Relaxed surfaces of As2LiCu5S8 (Pm)

Miller indices refer to the conventional cell with roughly a = 6.4 Å, b = 7.5 Å, c = 6.1 Å, beta = 90.1°. A slab's termination, or an adsorbate's site, needn't be the most stable one. Unless it was free, the lattice is the bulk crystal's, which may come from another functional.

A (110) slab (6 As, 15 Cu, 3 Li and 24 S atoms), relaxed in r2SCAN with the first 16 atoms held:
48
Lattice="6.1453 0 0 -0.0035 9.8536 0 0 0 27.8446" pbc="T T F"
Cu 6.136 4.835 11.938
S 2.279 4.848 11.954
Cu 3.118 2.741 12.313
S 5.381 2.67 12.298
Cu 0.013 8.278 13.109
S 2.288 8.264 13.217
As 3.047 6.214 13.548
S 5.299 6.224 13.56
S 2.227 1.842 14.196
As 0.009 1.931 14.3
S 5.377 9.692 14.723
Cu 3.115 9.697 14.795
Cu 0.013 5.463 15.521
S 2.288 5.571 15.523
Li 3.061 3.301 15.899
S 5.483 3.307 15.906
S 2.325 0.776 7.029
S 5.377 8.291 7.499
Cu 0.247 0.416 7.694
Cu 3.269 8.808 7.898
S 2.354 4.154 8.197
As 3.055 2.121 8.633
S 5.335 2.15 8.553
Cu 0.263 4.041 8.87
S 2.223 7.509 9.318
As 0.001 7.646 9.474
Cu 3.036 5.474 9.909
S 5.309 5.594 9.936
Cu 0.043 1.371 10.542
S 2.312 1.438 10.624
Li 3.065 8.997 11.036
S 5.501 9.068 11.056
Cu -0.001 9.03 16.832
S 2.288 8.988 16.82
Cu 3.132 6.869 17.226
S 5.391 6.855 17.163
S 2.231 2.52 18.021
Cu 6.107 2.65 17.974
As 3.043 0.496 18.436
S 5.299 0.577 18.444
Cu 3.309 4.129 19.027
S 2.253 6.039 19.151
As -0.001 6.079 19.169
S 5.416 4.043 19.601
Cu 0.214 9.21 19.915
S 2.292 9.801 20.409
Li 3.219 7.639 20.602
S 5.583 7.346 20.858

A (100) slab (4 As, 10 Cu, 2 Li and 16 S atoms), relaxed in r2SCAN with the first 16 atoms held:
32
Lattice="6.1453 0 0 0 7.4835 0 0 0 24.8873" pbc="T T F"
Li 3.065 0 10.216
S 5.486 0 10.225
As 3.051 3.742 10.325
S 5.303 3.742 10.341
Cu 0.017 1.888 11.334
Cu 0.017 5.595 11.334
S 2.292 1.969 11.407
S 2.292 5.514 11.407
Cu 3.118 1.908 13.538
S 5.381 1.864 13.48
Cu 3.118 5.576 13.538
S 5.381 5.62 13.48
S 2.227 0 14.383
As 0.009 0 14.521
S 2.279 3.742 14.636
Cu 6.136 3.742 14.616
S 5.406 1.84 7.049
S 5.406 5.644 7.049
Cu 3.3 1.89 7.636
Cu 3.3 5.593 7.636
S 2.215 0 7.84
As 6.126 0 8.081
S 2.215 3.742 8.223
Cu 6.067 3.742 8.182
S 5.426 0 16.624
Li 2.99 0 16.653
As 3.036 3.742 16.772
S 5.305 3.742 16.81
Cu 0.285 1.897 17.168
Cu 0.285 5.587 17.168
S 2.355 1.981 17.866
S 2.355 5.502 17.866

A (320) slab (12 As, 30 Cu, 6 Li and 48 S atoms), relaxed in r2SCAN with the first 48 atoms held:
96
Lattice="6.1453 0 0 -0.0069 25.8532 0 0 0 25.341" pbc="T T F"
S 2.227 5.736 10.636
Li 3.058 23.024 10.729
S 5.48 23.029 10.737
Cu 3.118 3.661 10.849
S 5.381 3.67 10.777
As 0.009 5.804 10.756
As 3.047 10.152 10.824
S 5.299 10.16 10.837
Cu 0.013 12.262 10.781
S 5.377 16.584 10.784
Cu 3.115 16.651 10.813
Cu 6.133 18.778 10.838
Cu 0.01 25.219 10.764
S 2.285 25.325 10.787
S 2.288 12.228 10.884
S 2.276 18.788 10.856
S 2.223 15.413 12.492
S 5.381 0.409 12.639
Li 3.061 6.848 12.584
S 5.483 6.853 12.592
Cu 0.013 9.043 12.619
S 2.288 9.149 12.642
S 5.377 13.347 12.632
As 0.005 15.482 12.612
Cu 0.01 21.939 12.637
Cu 3.118 0.475 12.668
S 2.279 2.612 12.711
Cu 6.136 2.602 12.694
Cu 3.115 13.338 12.704
As 3.044 19.829 12.679
S 5.296 19.837 12.693
S 2.285 21.905 12.74
S 2.22 25.091 14.347
Li 3.058 16.526 14.44
S 5.48 16.53 14.448
As 3.047 3.653 14.535
S 5.299 3.661 14.548
Cu 0.013 5.763 14.492
S 5.377 10.086 14.495
Cu 3.115 10.153 14.524
Cu 6.133 12.28 14.549
Cu 0.01 18.72 14.475
S 2.285 18.827 14.498
S 5.374 23.025 14.488
As 0.002 25.159 14.467
S 2.288 5.729 14.595
S 2.276 12.29 14.567
Cu 3.112 23.016 14.56
As 3.076 16.518 6.952
S 2.398 18.662 7.029
S 5.339 16.621 7.114
S 5.378 22.95 7.106
S 2.329 25.346 7.138
Cu 3.272 23.382 7.619
Cu 0.308 18.438 7.676
Cu 0.25 24.843 7.685
S 2.226 21.829 8.762
S 5.352 0.503 8.905
S 2.41 2.605 8.92
S 5.386 6.812 8.935
S 5.625 13.342 8.921
Cu 0.017 15.475 8.876
S 2.341 15.679 8.923
Cu 3.043 19.701 8.911
As 0.001 21.916 8.91
As 3.067 0.516 8.964
S 2.296 9.19 8.975
Li 3.305 13.477 9.012
S 5.31 19.793 8.955
Cu 0.298 2.324 9.438
Cu 3.284 7.243 9.435
Cu 0.206 8.736 9.534
Cu 0.228 2.203 15.788
Cu 3.357 7.12 15.884
Cu 0.394 21.764 15.912
Li 3.151 0.447 16.184
S 5.38 19.896 16.242
S 2.312 2.685 16.347
As 0.02 8.962 16.321
S 2.272 8.968 16.287
Cu 3.072 20.09 16.335
S 5.557 0.21 16.354
S 5.471 6.873 16.362
As 3.036 13.392 16.41
S 5.307 13.443 16.396
Cu 6.114 15.587 16.417
S 2.232 15.481 16.45
S 2.4 22.201 16.546
Cu 0.219 11.948 17.597
Cu 3.289 17.015 17.609
Li 3.238 10.29 17.998
S 5.423 16.857 18.131
S 2.214 18.877 18.056
S 5.6 9.933 18.189
S 2.297 12.436 18.223
As 6.11 18.994 18.269

A (010) slab (4 As, 10 Cu, 2 Li and 16 S atoms), relaxed in r2SCAN with the first 16 atoms held:
32
Lattice="6.1453 0 0 -0.0035 6.4102 0 0 0 27.2431" pbc="T T F"
S 2.295 2.181 10.72
Cu 0.02 2.108 10.801
Cu 3.122 4.312 10.782
S 5.384 4.254 10.826
Li 3.068 0.99 12.69
S 5.49 0.999 12.69
S 2.23 5.157 12.69
As 0.012 5.295 12.69
Cu 0.02 2.108 14.578
Cu 3.122 4.312 14.597
S 5.384 4.254 14.553
S 2.295 2.181 14.659
As 3.054 1.099 16.431
S 5.306 1.115 16.431
S 2.283 5.41 16.431
Cu 6.14 5.39 16.431
S 5.396 4.531 6.913
S 2.179 2.188 7.171
Cu 3.407 3.99 7.569
Cu 0.049 2.692 7.716
As 3.031 1.113 8.911
S 5.328 1.071 8.945
Cu 6.126 5.314 8.857
S 2.277 5.394 8.928
S 2.299 2.208 18.177
Cu 0.009 2.165 18.282
S 5.397 4.304 18.278
Cu 3.137 4.361 18.297
Li 3.199 0.894 20.056
S 5.602 1.031 20.156
S 2.212 5.144 20.19
As 6.142 5.293 20.258
